Relaxed crystal structures

Li2Ba4OF8 (P4/mmm), relaxed in r2SCAN:
{"group": "P4/mmm", "cell": {"a": 4.133, "c": 14.648}, "sites": [["O", "1a", 0, 0, 0], ["Ba", "1c", 0.5, 0.5, 0], ["Li", "2g", 0, 0, 0.1225], ["F", "4i", 0, 0.5, 0.164], ["Ba", "2h", 0.5, 0.5, 0.2766], ["F", "4i", 0, 0.5, 0.3883], ["Ba", "1b", 0, 0, 0.5]]}

LiBa3TeF5 (P4/nmm), relaxed in r2SCAN:
{"group": "P4/nmm", "origin": 2, "cell": {"a": 4.425, "c": 22.248}, "sites": [["Li", "2a", 0.75, 0.25, 0], ["Te", "2c", 0.25, 0.25, 0.0758], ["Ba", "2c", 0.25, 0.25, 0.8422], ["F", "4f", 0.75, 0.25, 0.2249], ["Ba", "2c", 0.25, 0.25, 0.2931], ["F", "4f", 0.75, 0.25, 0.3621], ["Ba", "2c", 0.25, 0.25, 0.5689], ["F", "2b", 0.75, 0.25, 0.5]]}

Li6Ba8Mg2NF23 (I4/mmm), relaxed in r2SCAN:
{"group": "I4/mmm", "cell": {"a": 7.968, "c": 16.496}, "sites": [["N", "2a", 0, 0, 0], ["Mg", "4e", 0, 0, 0.1193], ["F", "4e", 0, 0, 0.2452], ["Li", "4e", 0, 0, 0.3797], ["F", "2b", 0, 0, 0.5], ["F", "4c", 0, 0.5, 0], ["Li", "8g", 0, 0.5, 0.1282], ["F", "4d", 0, 0.5, 0.25], ["Ba", "8h", 0.2471, 0.2471, 0], ["Ba", "8f", 0.25, 0.25, 0.25], ["F", "16n", 0, 0.2511, 0.1345], ["F", "16n", 0, 0.2506, 0.3729]]}

Li6Ba8Ca2NF23 (I4/mmm), relaxed in r2SCAN:
{"group": "I4/mmm", "cell": {"a": 8.093, "c": 16.959}, "sites": [["N", "2a", 0, 0, 0], ["Ca", "4e", 0, 0, 0.1248], ["F", "4e", 0, 0, 0.2603], ["Li", "4e", 0, 0, 0.3782], ["F", "2b", 0, 0, 0.5], ["F", "4c", 0, 0.5, 0], ["Li", "8g", 0, 0.5, 0.1292], ["F", "4d", 0, 0.5, 0.25], ["Ba", "8h", 0.2537, 0.2537, 0], ["Ba", "8f", 0.25, 0.25, 0.25], ["F", "16n", 0, 0.2684, 0.139], ["F", "16n", 0, 0.2496, 0.3765]]}

Li6Ba8Mg2NF23 (Imm2), relaxed in r2SCAN:
{"group": "Imm2", "cell": {"a": 8.023, "b": 7.958, "c": 16.493}, "sites": [["N", "2a", 0, 0, 0.0036], ["Mg", "2a", 0, 0, 0.1236], ["F", "2a", 0, 0, 0.2478], ["Li", "2a", 0, 0, 0.3804], ["F", "2a", 0, 0, 0.4991], ["Li", "2a", 0, 0, 0.6183], ["F", "2a", 0, 0, 0.748], ["Li", "2a", 0, 0, 0.8857], ["F", "2b", 0, 0.5, 0.002], ["Li", "2b", 0, 0.5, 0.1305], ["F", "2b", 0, 0.5, 0.2544], ["Mg", "2b", 0, 0.5, 0.3738], ["F", "2b", 0, 0.5, 0.4941], ["Li", "2b", 0, 0.5, 0.6279], ["F", "2b", 0, 0.5, 0.7494], ["Li", "2b", 0, 0.5, 0.872], ["F", "4c", 0.2526, 0, 0.1362], ["F", "4c", 0.2496, 0, 0.3722], ["F", "4c", 0.2536, 0, 0.6279], ["F", "4c", 0.2586, 0, 0.868], ["F", "4d", 0, 0.2531, 0.1386], ["F", "4d", 0, 0.2549, 0.3729], ["F", "4d", 0, 0.2545, 0.625], ["F", "4d", 0, 0.2554, 0.8675], ["Ba", "8e", 0.2345, 0.2461, 1.0003], ["Ba", "8e", 0.261, 0.2502, 0.2499]]}

Li4Ba6Mg2NF17 (P4/mmm), relaxed in r2SCAN:
{"group": "P4/mmm", "cell": {"a": 4, "c": 24.685}, "sites": [["N", "1a", 0, 0, 0], ["Ba", "1c", 0.5, 0.5, 0], ["Mg", "2g", 0, 0, 0.0804], ["F", "4i", 0, 0.5, 0.1014], ["F", "2g", 0, 0, 0.1765], ["Ba", "2h", 0.5, 0.5, 0.1789], ["Li", "2g", 0, 0, 0.2585], ["F", "4i", 0, 0.5, 0.2589], ["F", "2g", 0, 0, 0.3392], ["Ba", "2h", 0.5, 0.5, 0.3393], ["Li", "2g", 0, 0, 0.4196], ["F", "4i", 0, 0.5, 0.4196], ["F", "1b", 0, 0, 0.5], ["Ba", "1d", 0.5, 0.5, 0.5]]}

Li4Ba6Mg2NF17 (Cmmm), relaxed in r2SCAN:
{"group": "Cmmm", "cell": {"a": 5.657, "b": 16.952, "c": 8.284}, "sites": [["N", "2a", 0, 0, 0], ["F", "2d", 0, 0, 0.5], ["Mg", "4k", 0, 0, 0.239], ["F", "4i", 0, 0.3404, 0], ["F", "4j", 0, 0.3279, 0.5], ["Li", "8n", 0, 0.3312, 0.2508], ["Ba", "2b", 0.5, 0, 0], ["Ba", "2c", 0.5, 0, 0.5], ["Ba", "4i", 0, 0.1625, 0], ["Ba", "4j", 0, 0.1721, 0.5], ["F", "16r", 0.2494, 0.0838, 0.2745], ["F", "8m", 0.25, 0.25, 0.2466]]}

Li6Ba8Zn2NF23 (I4/mmm), relaxed in r2SCAN:
{"group": "I4/mmm", "cell": {"a": 8.039, "c": 16.29}, "sites": [["N", "2a", 0, 0, 0], ["Zn", "4e", 0, 0, 0.1136], ["F", "4e", 0, 0, 0.2429], ["Li", "4e", 0, 0, 0.3786], ["F", "2b", 0, 0, 0.5], ["F", "4c", 0, 0.5, 0], ["Li", "8g", 0, 0.5, 0.128], ["F", "4d", 0, 0.5, 0.25], ["Ba", "8h", 0.2504, 0.2504, 0], ["Ba", "8f", 0.25, 0.25, 0.25], ["F", "16n", 0, 0.26, 0.1337], ["F", "16n", 0, 0.2477, 0.3735]]}

Li2Ba6NF11 (P-3m1), relaxed in r2SCAN:
{"group": "P-3m1", "cell": {"a": 8.094, "c": 6.754}, "sites": [["N", "1a", 0, 0, 0], ["F", "3e", 0.5, 0, 0], ["Ba", "6i", 0.1635, 0.8365, 0.2249], ["F", "2d", "1/3", "2/3", 0.3524], ["F", "6i", 0.8113, 0.1887, 0.3664], ["Li", "2d", "1/3", "2/3", 0.6271]]}

Li6Ba8Mg2NF23 (Immm), relaxed in r2SCAN:
{"group": "Immm", "cell": {"a": 7.984, "b": 15.955, "c": 8.202}, "sites": [["N", "2a", 0, 0, 0], ["Mg", "4i", 0, 0, 0.2432], ["F", "2c", 0.5, 0.5, 0], ["F", "2b", 0, 0.5, 0.5], ["F", "2d", 0.5, 0, 0.5], ["Li", "4j", 0.5, 0, 0.2605], ["F", "4g", 0, 0.2451, 0], ["F", "4h", 0, 0.2512, 0.5], ["Li", "8l", 0, 0.251, 0.2594], ["Ba", "8n", 0.2461, 0.1213, 0], ["Ba", "8n", 0.2418, 0.3688, 0], ["F", "8m", 0.2504, 0, 0.2719], ["F", "8l", 0, 0.1252, 0.2734], ["F", "8l", 0, 0.3753, 0.2463], ["F", "8k", 0.25, 0.25, 0.25]]}

Li6Ba8Mg2NF23 (Pmmn), relaxed in r2SCAN:
{"group": "Pmmn", "origin": 2, "cell": {"a": 7.99, "b": 8.177, "c": 15.961}, "sites": [["N", "2a", 0.25, 0.25, 0.1275], ["F", "2b", 0.25, 0.75, 0.1291], ["Mg", "4e", 0.25, 0.4951, 0.1266], ["F", "2a", 0.25, 0.25, 0.3716], ["F", "2b", 0.25, 0.75, 0.3818], ["Li", "4e", 0.25, 0.504, 0.3775], ["F", "2a", 0.25, 0.25, 0.6236], ["F", "2b", 0.25, 0.75, 0.6193], ["Li", "4e", 0.25, 0.5037, 0.6232], ["F", "2a", 0.25, 0.25, 0.8776], ["F", "2b", 0.25, 0.75, 0.87], ["Li", "4e", 0.25, 0.4949, 0.8729], ["Ba", "4f", 0.4892, 0.25, 0.0074], ["Ba", "4f", 0.4962, 0.25, 0.2493], ["Ba", "4f", 0.4993, 0.25, 0.4982], ["Ba", "4f", 0.4917, 0.25, 0.7444], ["F", "4e", 0.25, 0.5204, -0.0001], ["F", "4e", 0.25, 0.5241, 0.2519], ["F", "4e", 0.25, 0.4943, 0.4999], ["F", "4e", 0.25, 0.4966, 0.7491], ["F", "8g", 0.501, 0.5202, 0.1257], ["F", "8g", 0.4997, 0.5008, 0.3756]]}
